Relaxed structures from a DFT study of SiO2 (P3121); α-quartz structure, in biaxial tension in (0001)

They can include metastable forms, forms that only their symmetry keeps from distorting, and reference structures, such as a clean host or a free molecule. Many lattices were held, and may come from another functional.

The crystal (SiO2), relaxed in r2SCAN with its biaxial tensile strain held at 0.8% and its other strains free:
{"group": "P3_121", "cell": {"a": 4.954, "c": 5.402}, "sites": [["O", "6c", 0.1482, 0.7342, 0.4532], ["Si", "3a", 0, 0.4707, "2/3"]]}

The crystal (SiO2), relaxed in r2SCAN with its biaxial tensile strain held at 2% and its other strains free:
{"group": "P3_121", "cell": {"a": 5.013, "c": 5.386}, "sites": [["O", "6c", 0.1569, 0.7412, 0.4583], ["Si", "3a", 0, 0.4745, "2/3"]]}

The crystal (SiO2), relaxed in r2SCAN with its biaxial tensile strain held at 4% and its other strains free:
{"group": "P3_121", "cell": {"a": 5.111, "c": 5.368}, "sites": [["O", "6c", 0.175, 0.7567, 0.4707], ["Si", "3a", 0, 0.4829, "2/3"]]}

The crystal (SiO2), relaxed in r2SCAN with its biaxial tensile strain held at 6% and its other strains free:
{"group": "P6_422", "cell": {"a": 5.209, "c": 5.337}, "sites": [["O", "6j", 0.2103, 0.4207, 0.5], ["Si", "3c", 0, 0.5, "1/3"]]}

The crystal (SiO2), relaxed in r2SCAN with its biaxial tensile strain held at 5% and its other strains free:
{"group": "P3_121", "cell": {"a": 5.16, "c": 5.361}, "sites": [["O", "6c", 0.1878, 0.7683, 0.4807], ["Si", "3a", 0, 0.489, "2/3"]]}

The crystal (SiO2), relaxed in r2SCAN with its biaxial tensile strain held at 5.5% and its other strains free:
{"group": "P3_121", "cell": {"a": 5.185, "c": 5.355}, "sites": [["O", "6c", 0.1967, 0.7766, 0.4881], ["Si", "3a", 0, 0.4933, "2/3"]]}

The crystal (SiO2), relaxed in r2SCAN with its biaxial tensile strain held at 8% and its other strains free:
{"group": "P3_121", "cell": {"a": 5.308, "c": 5.198}, "sites": [["O", "6c", 0.211, 0.4229, 0.8338], ["Si", "3a", 0, 0.5002, "2/3"]]}

The crystal (SiO2), relaxed in r2SCAN with its biaxial tensile strain held at 7% and its other strains free:
{"group": "P3_121", "cell": {"a": 5.259, "c": 5.268}, "sites": [["O", "6c", 0.2101, 0.7882, 0.4992], ["Si", "3a", 0, 0.4996, "2/3"]]}

The crystal (SiO2), relaxed in r2SCAN with its biaxial tensile strain held at 6.5% and its other strains free:
{"group": "P3_121", "cell": {"a": 5.234, "c": 5.304}, "sites": [["O", "6c", 0.21, 0.4213, 0.8339], ["Si", "3a", 0, 0.5003, "2/3"]]}

The crystal (SiO2), relaxed in r2SCAN with its biaxial tensile strain held at 6.25% and its other strains free:
{"group": "P3_121", "cell": {"a": 5.222, "c": 5.321}, "sites": [["O", "6c", 0.2093, 0.421, 0.8345], ["Si", "3a", 0, 0.5006, "2/3"]]}

The crystal (SiO2), relaxed in r2SCAN with its biaxial tensile strain held at 10% and its other strains free:
{"group": "P3_121", "cell": {"a": 5.406, "c": 5.052}, "sites": [["O", "6c", 0.2121, 0.7875, 0.4998], ["Si", "3a", 0, 0.4999, "2/3"]]}

The crystal (SiO2), relaxed in r2SCAN with its biaxial tensile strain held at 12% and its other strains free:
{"group": "P3_121", "cell": {"a": 5.504, "c": 4.902}, "sites": [["O", "6c", 0.2127, 0.7867, 0.4998], ["Si", "3a", 0, 0.4999, "2/3"]]}

The crystal (SiO2), relaxed in r2SCAN with its biaxial tensile strain held at 14% and its other strains free:
{"group": "P6_422", "cell": {"a": 5.603, "c": 4.745}, "sites": [["O", "6j", 0.2135, 0.4269, 0.5], ["Si", "3c", 0, 0.5, "1/3"]]}

The crystal (SiO2), relaxed in r2SCAN with its biaxial tensile strain held at 16% and its other strains free:
{"group": "P6_422", "cell": {"a": 5.701, "c": 4.583}, "sites": [["O", "6j", 0.2139, 0.4279, 0.5], ["Si", "3c", 0, 0.5, "1/3"]]}

The crystal (SiO2), relaxed in r2SCAN with its biaxial tensile strain held at 18% and its other strains free:
{"group": "P6_422", "cell": {"a": 5.799, "c": 4.408}, "sites": [["O", "6j", 0.214, 0.4281, 0.5], ["Si", "3c", 0, 0.5, "1/3"]]}

The crystal (SiO2), relaxed in r2SCAN with its biaxial tensile strain held at 20% and its other strains free:
{"group": "P3_121", "cell": {"a": 5.898, "c": 4.228}, "sites": [["O", "6c", 0.2136, 0.4284, 0.8339], ["Si", "3a", 0, 0.5003, "2/3"]]}

The crystal (SiO2), relaxed in r2SCAN with its biaxial tensile strain held at 22% and its other strains free:
{"group": "P3_121", "cell": {"a": 5.996, "c": 4.046}, "sites": [["O", "6c", 0.2142, 0.429, 0.8336], ["Si", "3a", 0, 0.5002, "2/3"]]}

The crystal (SiO2), relaxed in r2SCAN with its biaxial tensile strain held at 24% and its other strains free:
{"group": "P6_422", "cell": {"a": 6.094, "c": 3.862}, "sites": [["O", "6j", 0.2143, 0.4287, 0.5], ["Si", "3c", 0, 0.5, "1/3"]]}

The crystal (SiO2), relaxed in r2SCAN with its biaxial tensile strain held at 26% and its other strains free:
{"group": "P3_121", "cell": {"a": 6.192, "c": 3.699}, "sites": [["O", "6c", 0.2144, 0.7855, 0.5], ["Si", "3a", 0, 0.4999, "2/3"]]}

The crystal (SiO2), relaxed in r2SCAN with its biaxial tensile strain held at 28% and its other strains free:
{"group": "P3_121", "cell": {"a": 6.291, "c": 3.565}, "sites": [["O", "6c", 0.2146, 0.4296, 0.8335], ["Si", "3a", 0, 0.5001, "2/3"]]}

The crystal (SiO2), relaxed in r2SCAN with its biaxial tensile strain held at 30% and its other strains free:
{"group": "P3_121", "cell": {"a": 6.389, "c": 3.468}, "sites": [["O", "6c", 0.2145, 0.4303, 0.834], ["Si", "3a", 0, 0.5005, "2/3"]]}

The crystal (SiO2), relaxed in r2SCAN with its biaxial tensile strain held at 32% and its other strains free:
{"group": "P3_121", "cell": {"a": 6.487, "c": 3.39}, "sites": [["O", "6c", 0.2151, 0.4312, 0.8338], ["Si", "3a", 0, 0.5003, "2/3"]]}

The crystal (SiO2), relaxed in r2SCAN with its biaxial tensile strain held at 34% and its other strains free:
{"group": "P3_121", "cell": {"a": 6.586, "c": 3.32}, "sites": [["O", "6c", 0.2158, 0.784, 0], ["Si", "3b", 0, 0.4998, "1/6"]]}

The crystal (SiO2), relaxed in r2SCAN with its biaxial tensile strain held at 36% and its other strains free:
{"group": "P3_121", "cell": {"a": 6.684, "c": 3.28}, "sites": [["O", "6c", 0.2163, 0.4328, 0.8334], ["Si", "3a", 0, 0.5001, "2/3"]]}

The crystal (SiO2), relaxed in r2SCAN with its biaxial tensile strain held at 38% and its other strains free:
{"group": "P6_422", "cell": {"a": 6.782, "c": 3.224}, "sites": [["O", "6j", 0.2167, 0.4333, 0.5], ["Si", "3c", 0, 0.5, "1/3"]]}

The crystal (SiO2), relaxed in r2SCAN with its biaxial tensile strain held at 40% and its other strains free:
{"group": "P6_422", "cell": {"a": 6.88, "c": 3.182}, "sites": [["O", "6j", 0.217, 0.434, 0.5], ["Si", "3c", 0, 0.5, "1/3"]]}

The crystal (SiO2), relaxed in r2SCAN with its biaxial tensile strain held at 42% and its other strains free:
{"group": "P3_121", "cell": {"a": 6.979, "c": 3.14}, "sites": [["O", "6c", 0.2173, 0.4346, 0.8333], ["Si", "3a", 0, 0.5001, "2/3"]]}

The crystal (SiO2), relaxed in r2SCAN with its biaxial tensile strain held at 44% and its other strains free:
{"group": "P3_121", "cell": {"a": 7.077, "c": 3.113}, "sites": [["O", "6c", 0.2176, 0.7823, 0.4999], ["Si", "3a", 0, 0.5, "2/3"]]}

The crystal (SiO2), relaxed in r2SCAN with its biaxial tensile strain held at 46% and its other strains free:
{"group": "P3_121", "cell": {"a": 7.175, "c": 3.071}, "sites": [["O", "6c", 0.2183, 0.7815, 0.9998], ["Si", "3b", 0, 0.5002, "1/6"]]}

The crystal (SiO2), relaxed in r2SCAN with its biaxial tensile strain held at 47% and its other strains free:
{"group": "P3_121", "cell": {"a": 7.224, "c": 3.057}, "sites": [["O", "6c", 0.2182, 0.7812, 0.4993], ["Si", "3a", 0, 0.5005, "2/3"]]}

The crystal (SiO2), relaxed in r2SCAN with its biaxial tensile strain held at 42% and its other strains free:
{"group": "P3_121", "cell": {"a": 6.979, "c": 3.191}, "sites": [["O", "6c", 0.2008, 0.4341, 0.8656], ["Si", "3a", 0, 0.4647, "2/3"]]}

The crystal (SiO2), relaxed in r2SCAN with its biaxial tensile strain held at 41% and its other strains free:
{"group": "P3_121", "cell": {"a": 6.93, "c": 3.162}, "sites": [["O", "6c", 0.2172, 0.7828, 0.4999], ["Si", "3a", 0, 0.5, "2/3"]]}

The crystal (SiO2), relaxed in r2SCAN with its biaxial tensile strain held at 41% and its other strains free:
{"group": "P3_121", "cell": {"a": 6.93, "c": 3.201}, "sites": [["O", "6c", 0.2044, 0.434, 0.8537], ["Si", "3a", 0, 0.4723, "2/3"]]}

The crystal (SiO2), relaxed in r2SCAN with its biaxial tensile strain held at 40% and its other strains free:
{"group": "P3_121", "cell": {"a": 6.88, "c": 3.198}, "sites": [["O", "6c", 0.208, 0.4338, 0.8473], ["Si", "3a", 0, 0.4819, "2/3"]]}

The crystal (SiO2), relaxed in r2SCAN with its biaxial tensile strain held at 39% and its other strains free:
{"group": "P3_121", "cell": {"a": 6.831, "c": 3.208}, "sites": [["O", "6c", 0.2139, 0.4336, 0.8357], ["Si", "3a", 0, 0.4935, "2/3"]]}

The crystal (SiO2), relaxed in PBEsol with its biaxial tensile strain held at 0.8% and its other strains free:
{"group": "P3_121", "cell": {"a": 4.988, "c": 5.435}, "sites": [["O", "6c", 0.1504, 0.737, 0.9548], ["Si", "3b", 0, 0.4724, "1/6"]]}

The crystal (SiO2), relaxed in PBEsol with its biaxial tensile strain held at 2% and its other strains free:
{"group": "P3_121", "cell": {"a": 5.048, "c": 5.427}, "sites": [["O", "6c", 0.1604, 0.7453, 0.4611], ["Si", "3a", 0, 0.4769, "2/3"]]}

The crystal (SiO2), relaxed in PBEsol with its biaxial tensile strain held at 4% and its other strains free:
{"group": "P3_121", "cell": {"a": 5.147, "c": 5.416}, "sites": [["O", "6c", 0.1818, 0.7641, 0.9767], ["Si", "3b", 0, 0.4867, "1/6"]]}

The crystal (SiO2), relaxed in PBEsol with its biaxial tensile strain held at 6% and its other strains free:
{"group": "P3_121", "cell": {"a": 5.246, "c": 5.345}, "sites": [["O", "6c", 0.2099, 0.7897, 0.4998], ["Si", "3a", 0, 0.4999, "2/3"]]}

The crystal (SiO2), relaxed in PBEsol with its biaxial tensile strain held at 8% and its other strains free:
{"group": "P3_121", "cell": {"a": 5.345, "c": 5.203}, "sites": [["O", "6c", 0.211, 0.4223, 0.8336], ["Si", "3a", 0, 0.5001, "2/3"]]}

The crystal (SiO2), relaxed in PBEsol with its biaxial tensile strain held at 7% and its other strains free:
{"group": "P3_121", "cell": {"a": 5.295, "c": 5.275}, "sites": [["O", "6c", 0.21, 0.4213, 0.834], ["Si", "3a", 0, 0.5003, "2/3"]]}

The crystal (SiO2), relaxed in PBEsol with its biaxial tensile strain held at 6.5% and its other strains free:
{"group": "P3_121", "cell": {"a": 5.27, "c": 5.31}, "sites": [["O", "6c", 0.2099, 0.4207, 0.8338], ["Si", "3a", 0, 0.5002, "2/3"]]}

The crystal (SiO2), relaxed in PBEsol with its biaxial tensile strain held at 10% and its other strains free:
{"group": "P3_121", "cell": {"a": 5.444, "c": 5.055}, "sites": [["O", "6c", 0.2119, 0.424, 0.8334], ["Si", "3a", 0, 0.5, "2/3"]]}

The crystal (SiO2), relaxed in PBEsol with its biaxial tensile strain held at 12% and its other strains free:
{"group": "P6_422", "cell": {"a": 5.543, "c": 4.902}, "sites": [["O", "6j", 0.2126, 0.4252, 0.5], ["Si", "3c", 0, 0.5, "1/3"]]}

The crystal (SiO2), relaxed in PBEsol with its biaxial tensile strain held at 14% and its other strains free:
{"group": "P6_422", "cell": {"a": 5.642, "c": 4.74}, "sites": [["O", "6j", 0.2132, 0.4263, 0.5], ["Si", "3c", 0, 0.5, "1/3"]]}

The crystal (SiO2), relaxed in PBEsol with its biaxial tensile strain held at 16% and its other strains free:
{"group": "P3_121", "cell": {"a": 5.741, "c": 4.571}, "sites": [["O", "6c", 0.2132, 0.7864, 0.9998], ["Si", "3b", 0, 0.4999, "1/6"]]}

The crystal (SiO2), relaxed in PBEsol with its biaxial tensile strain held at 18% and its other strains free:
{"group": "P3_121", "cell": {"a": 5.84, "c": 4.396}, "sites": [["O", "6c", 0.2134, 0.4275, 0.8337], ["Si", "3a", 0, 0.5002, "2/3"]]}

The crystal (SiO2), relaxed in PBEsol with its biaxial tensile strain held at 20% and its other strains free:
{"group": "P6_422", "cell": {"a": 5.939, "c": 4.207}, "sites": [["O", "6j", 0.2138, 0.4276, 0.5], ["Si", "3c", 0, 0.5, "1/3"]]}

The crystal (SiO2), relaxed in PBEsol with its biaxial tensile strain held at 22% and its other strains free:
{"group": "P3_121", "cell": {"a": 6.038, "c": 4.009}, "sites": [["O", "6c", 0.2135, 0.786, 0.4997], ["Si", "3a", 0, 0.4999, "2/3"]]}

The crystal (SiO2), relaxed in PBEsol with its biaxial tensile strain held at 24% and its other strains free:
{"group": "P3_121", "cell": {"a": 6.136, "c": 3.804}, "sites": [["O", "6c", 0.2133, 0.7861, 0.9996], ["Si", "3b", 0, 0.4998, "1/6"]]}

The crystal (SiO2), relaxed in PBEsol with its biaxial tensile strain held at 26% and its other strains free:
{"group": "P3_121", "cell": {"a": 6.235, "c": 3.636}, "sites": [["O", "6c", 0.2136, 0.4273, 0.8335], ["Si", "3a", 0, 0.5, "2/3"]]}

The crystal (SiO2), relaxed in PBEsol with its biaxial tensile strain held at 28% and its other strains free:
{"group": "P3_121", "cell": {"a": 6.334, "c": 3.49}, "sites": [["O", "6c", 0.2139, 0.4279, 0.3338], ["Si", "3b", 0, 0.5, "1/6"]]}

The crystal (SiO2), relaxed in PBEsol with its biaxial tensile strain held at 30% and its other strains free:
{"group": "P3_121", "cell": {"a": 6.433, "c": 3.37}, "sites": [["O", "6c", 0.214, 0.4283, 0.8342], ["Si", "3a", 0, 0.5001, "2/3"]]}

The crystal (SiO2), relaxed in PBEsol with its biaxial tensile strain held at 32% and its other strains free:
{"group": "P3_121", "cell": {"a": 6.532, "c": 3.295}, "sites": [["O", "6c", 0.2144, 0.4292, 0.8344], ["Si", "3a", 0, 0.5001, "2/3"]]}

The crystal (SiO2), relaxed in PBEsol with its biaxial tensile strain held at 34% and its other strains free:
{"group": "P3_121", "cell": {"a": 6.631, "c": 3.224}, "sites": [["O", "6c", 0.2147, 0.7851, 0.5008], ["Si", "3a", 0, 0.4999, "2/3"]]}

The crystal (SiO2), relaxed in PBEsol with its biaxial tensile strain held at 36% and its other strains free:
{"group": "P3_121", "cell": {"a": 6.73, "c": 3.183}, "sites": [["O", "6c", 0.2153, 0.431, 0.834], ["Si", "3a", 0, 0.5004, "2/3"]]}

The crystal (SiO2), relaxed in PBEsol with its biaxial tensile strain held at 38% and its other strains free:
{"group": "P3_121", "cell": {"a": 6.829, "c": 3.122}, "sites": [["O", "6c", 0.2154, 0.7838, 0.9993], ["Si", "3b", 0, 0.4997, "1/6"]]}

The crystal (SiO2), relaxed in PBEsol with its biaxial tensile strain held at 40% and its other strains free:
{"group": "P3_121", "cell": {"a": 6.928, "c": 3.076}, "sites": [["O", "6c", 0.2161, 0.7833, 0.4986], ["Si", "3a", 0, 0.4997, "2/3"]]}

The crystal (SiO2), relaxed in PBEsol with its biaxial tensile strain held at 42% and its other strains free:
{"group": "P3_121", "cell": {"a": 7.027, "c": 3.045}, "sites": [["O", "6c", 0.2168, 0.4339, 0.8316], ["Si", "3a", 0, 0.4998, "2/3"]]}

The crystal (SiO2), relaxed in PBEsol with its biaxial tensile strain held at 44% and its other strains free:
{"group": "P3_121", "cell": {"a": 7.126, "c": 3.012}, "sites": [["O", "6c", 0.217, 0.4348, 0.3316], ["Si", "3b", 0, 0.4991, "1/6"]]}

The crystal (SiO2), relaxed in PBEsol with its biaxial tensile strain held at 43% and its other strains free:
{"group": "P3_121", "cell": {"a": 7.077, "c": 3.03}, "sites": [["O", "6c", 0.2169, 0.4344, 0.8318], ["Si", "3a", 0, 0.4993, "2/3"]]}

The crystal (SiO2), relaxed in PBEsol with its biaxial tensile strain held at 41% and its other strains free:
{"group": "P3_121", "cell": {"a": 6.978, "c": 3.06}, "sites": [["O", "6c", 0.2166, 0.7828, 0.4982], ["Si", "3a", 0, 0.4996, "2/3"]]}

The crystal (SiO2), relaxed in PBEsol with its biaxial tensile strain held at 41% and its other strains free:
{"group": "P3_121", "cell": {"a": 6.978, "c": 3.055}, "sites": [["O", "6c", 0.2007, 0.4323, 0.8812], ["Si", "3a", 0, 0.4677, "2/3"]]}

The crystal (SiO2), relaxed in PBEsol with its biaxial tensile strain held at 40% and its other strains free:
{"group": "P3_121", "cell": {"a": 6.928, "c": 3.1}, "sites": [["O", "6c", 0.2064, 0.4323, 0.8539], ["Si", "3a", 0, 0.4798, "2/3"]]}

The crystal (SiO2), relaxed in PBEsol with its biaxial tensile strain held at 39% and its other strains free:
{"group": "P3_121", "cell": {"a": 6.879, "c": 3.109}, "sites": [["O", "6c", 0.2138, 0.4321, 0.8357], ["Si", "3a", 0, 0.4948, "2/3"]]}

The crystal (SiO2), relaxed in RPBE with the lattice free:
{"group": "P3_121", "cell": {"a": 5.098, "c": 5.579}, "sites": [["O", "6c", 0.177, 0.761, 0.4748], ["Si", "3a", 0, 0.4853, "2/3"]]}

The crystal (SiO2), relaxed in RPBE with its biaxial tensile strain held at 0.8% and its other strains free:
{"group": "P3_121", "cell": {"a": 5.138, "c": 5.568}, "sites": [["O", "6c", 0.1876, 0.7707, 0.9827], ["Si", "3b", 0, 0.4901, "1/6"]]}

The crystal (SiO2), relaxed in RPBE with its biaxial tensile strain held at 2% and its other strains free:
{"group": "P3_121", "cell": {"a": 5.2, "c": 5.524}, "sites": [["O", "6c", 0.2085, 0.7899, 0.4993], ["Si", "3a", 0, 0.4997, "2/3"]]}

The crystal (SiO2), relaxed in RPBE with its biaxial tensile strain held at 4% and its other strains free:
{"group": "P3_121", "cell": {"a": 5.302, "c": 5.389}, "sites": [["O", "6c", 0.2105, 0.4213, 0.8334], ["Si", "3a", 0, 0.5, "2/3"]]}

The crystal (SiO2), relaxed in RPBE with its biaxial tensile strain held at 3% and its other strains free:
{"group": "P3_121", "cell": {"a": 5.251, "c": 5.457}, "sites": [["O", "6c", 0.2099, 0.7899, 0.9999], ["Si", "3b", 0, 0.5, "1/6"]]}

The crystal (SiO2), relaxed in RPBE with its biaxial tensile strain held at 2.5% and its other strains free:
{"group": "P3_121", "cell": {"a": 5.225, "c": 5.491}, "sites": [["O", "6c", 0.2095, 0.4193, 0.8335], ["Si", "3a", 0, 0.5001, "2/3"]]}

The crystal (SiO2), relaxed in RPBE with its biaxial tensile strain held at 6% and its other strains free:
{"group": "P3_121", "cell": {"a": 5.404, "c": 5.248}, "sites": [["O", "6c", 0.2115, 0.4233, 0.3334], ["Si", "3b", 0, 0.5, "1/6"]]}

The crystal (SiO2), relaxed in RPBE with its biaxial tensile strain held at 8% and its other strains free:
{"group": "P3_121", "cell": {"a": 5.505, "c": 5.105}, "sites": [["O", "6c", 0.2123, 0.7874, 0.4999], ["Si", "3a", 0, 0.5, "2/3"]]}

The crystal (SiO2), relaxed in RPBE with its biaxial tensile strain held at 10% and its other strains free:
{"group": "P3_121", "cell": {"a": 5.607, "c": 4.956}, "sites": [["O", "6c", 0.2131, 0.4263, 0.8334], ["Si", "3a", 0, 0.5, "2/3"]]}

The crystal (SiO2), relaxed in RPBE with its biaxial tensile strain held at 12% and its other strains free:
{"group": "P3_121", "cell": {"a": 5.709, "c": 4.805}, "sites": [["O", "6c", 0.2134, 0.4273, 0.8336], ["Si", "3a", 0, 0.5001, "2/3"]]}

The crystal (SiO2), relaxed in RPBE with its biaxial tensile strain held at 14% and its other strains free:
{"group": "P3_121", "cell": {"a": 5.811, "c": 4.648}, "sites": [["O", "6c", 0.2137, 0.4279, 0.8334], ["Si", "3a", 0, 0.5001, "2/3"]]}

The crystal (SiO2), relaxed in RPBE with its biaxial tensile strain held at 16% and its other strains free:
{"group": "P3_121", "cell": {"a": 5.913, "c": 4.489}, "sites": [["O", "6c", 0.2139, 0.7854, 0.4995], ["Si", "3a", 0, 0.4998, "2/3"]]}

The crystal (SiO2), relaxed in RPBE with its biaxial tensile strain held at 18% and its other strains free:
{"group": "P3_121", "cell": {"a": 6.015, "c": 4.327}, "sites": [["O", "6c", 0.2144, 0.7856, 0.4999], ["Si", "3a", 0, 0.5, "2/3"]]}

The crystal (SiO2), relaxed in RPBE with its biaxial tensile strain held at 20% and its other strains free:
{"group": "P3_121", "cell": {"a": 6.117, "c": 4.164}, "sites": [["O", "6c", 0.2143, 0.429, 0.8335], ["Si", "3a", 0, 0.5001, "2/3"]]}

The crystal (SiO2), relaxed in RPBE with its biaxial tensile strain held at 22% and its other strains free:
{"group": "P3_121", "cell": {"a": 6.219, "c": 4.001}, "sites": [["O", "6c", 0.2142, 0.4289, 0.3338], ["Si", "3b", 0, 0.5002, "1/6"]]}

The crystal (SiO2), relaxed in RPBE with its biaxial tensile strain held at 24% and its other strains free:
{"group": "P3_121", "cell": {"a": 6.321, "c": 3.85}, "sites": [["O", "6c", 0.2143, 0.7855, 0.5003], ["Si", "3a", 0, 0.5, "2/3"]]}

The crystal (SiO2), relaxed in RPBE with its biaxial tensile strain held at 26% and its other strains free:
{"group": "P3_121", "cell": {"a": 6.423, "c": 3.712}, "sites": [["O", "6c", 0.2144, 0.4289, 0.8338], ["Si", "3a", 0, 0.5, "2/3"]]}

The crystal (SiO2), relaxed in RPBE with its biaxial tensile strain held at 28% and its other strains free:
{"group": "P3_121", "cell": {"a": 6.525, "c": 3.598}, "sites": [["O", "6c", 0.2149, 0.785, 0.5003], ["Si", "3a", 0, 0.5, "2/3"]]}

The crystal (SiO2), relaxed in RPBE with its biaxial tensile strain held at 30% and its other strains free:
{"group": "P3_121", "cell": {"a": 6.627, "c": 3.514}, "sites": [["O", "6c", 0.2148, 0.43, 0.8337], ["Si", "3a", 0, 0.5002, "2/3"]]}

The crystal (SiO2), relaxed in RPBE with its biaxial tensile strain held at 32% and its other strains free:
{"group": "P3_121", "cell": {"a": 6.729, "c": 3.446}, "sites": [["O", "6c", 0.2148, 0.7842, 0.4994], ["Si", "3a", 0, 0.4996, "2/3"]]}

The crystal (SiO2), relaxed in RPBE with its biaxial tensile strain held at 36% and its other strains free:
{"group": "P3_121", "cell": {"a": 6.933, "c": 3.303}, "sites": [["O", "6c", 0.2153, 0.7842, 0.4993], ["Si", "3a", 0, 0.4996, "2/3"]]}

The crystal (SiO2), relaxed in RPBE with its biaxial tensile strain held at 38% and its other strains free:
{"group": "P3_121", "cell": {"a": 7.035, "c": 3.26}, "sites": [["O", "6c", 0.2157, 0.4316, 0.8329], ["Si", "3a", 0, 0.4997, "2/3"]]}

The crystal (SiO2), relaxed in RPBE with its biaxial tensile strain held at 40% and its other strains free, with forces of up to 0.10 eV/Å left:
{"group": "P3_121", "cell": {"a": 7.137, "c": 3.276}, "sites": [["O", "6c", 0.1945, 0.4316, 0.8995], ["Si", "3a", 0, 0.4362, "2/3"]]}

The crystal (SiO2), relaxed in RPBE with its biaxial tensile strain held at 39% and its other strains free:
{"group": "P3_121", "cell": {"a": 7.086, "c": 3.239}, "sites": [["O", "6c", 0.2159, 0.4326, 0.8334], ["Si", "3a", 0, 0.4994, "2/3"]]}

The crystal (SiO2), relaxed in RPBE with its biaxial tensile strain held at 38% and its other strains free:
{"group": "P3_121", "cell": {"a": 7.035, "c": 3.467}, "sites": [["O", "6c", 0.1998, 0.4318, 0.3541], ["Si", "3b", 0, 0.4588, "1/6"]]}

The crystal (SiO2), relaxed in RPBE with its biaxial tensile strain held at 37% and its other strains free:
{"group": "P3_121", "cell": {"a": 6.984, "c": 3.292}, "sites": [["O", "6c", 0.2155, 0.4314, 0.8331], ["Si", "3a", 0, 0.4998, "2/3"]]}

The crystal (SiO2), relaxed in RPBE with its biaxial tensile strain held at 37% and its other strains free:
{"group": "P3_121", "cell": {"a": 6.984, "c": 3.443}, "sites": [["O", "6c", 0.2019, 0.4313, 0.8484], ["Si", "3a", 0, 0.4659, "2/3"]]}

The crystal (SiO2), relaxed in RPBE with its biaxial tensile strain held at 36% and its other strains free:
{"group": "P3_121", "cell": {"a": 6.933, "c": 3.417}, "sites": [["O", "6c", 0.2045, 0.4312, 0.8438], ["Si", "3a", 0, 0.4737, "2/3"]]}

The crystal (SiO2), relaxed in RPBE with its biaxial tensile strain held at 35% and its other strains free:
{"group": "P3_121", "cell": {"a": 6.882, "c": 3.337}, "sites": [["O", "6c", 0.2153, 0.7844, 0.4995], ["Si", "3a", 0, 0.4997, "2/3"]]}

The crystal (SiO2), relaxed in RPBE with its biaxial tensile strain held at 35% and its other strains free:
{"group": "P3_121", "cell": {"a": 6.882, "c": 3.394}, "sites": [["O", "6c", 0.2077, 0.4308, 0.8403], ["Si", "3a", 0, 0.4824, "2/3"]]}

The crystal (SiO2), relaxed in RPBE with its biaxial tensile strain held at 34% and its other strains free:
{"group": "P3_121", "cell": {"a": 6.831, "c": 3.377}, "sites": [["O", "6c", 0.2129, 0.4309, 0.8333], ["Si", "3a", 0, 0.4936, "2/3"]]}
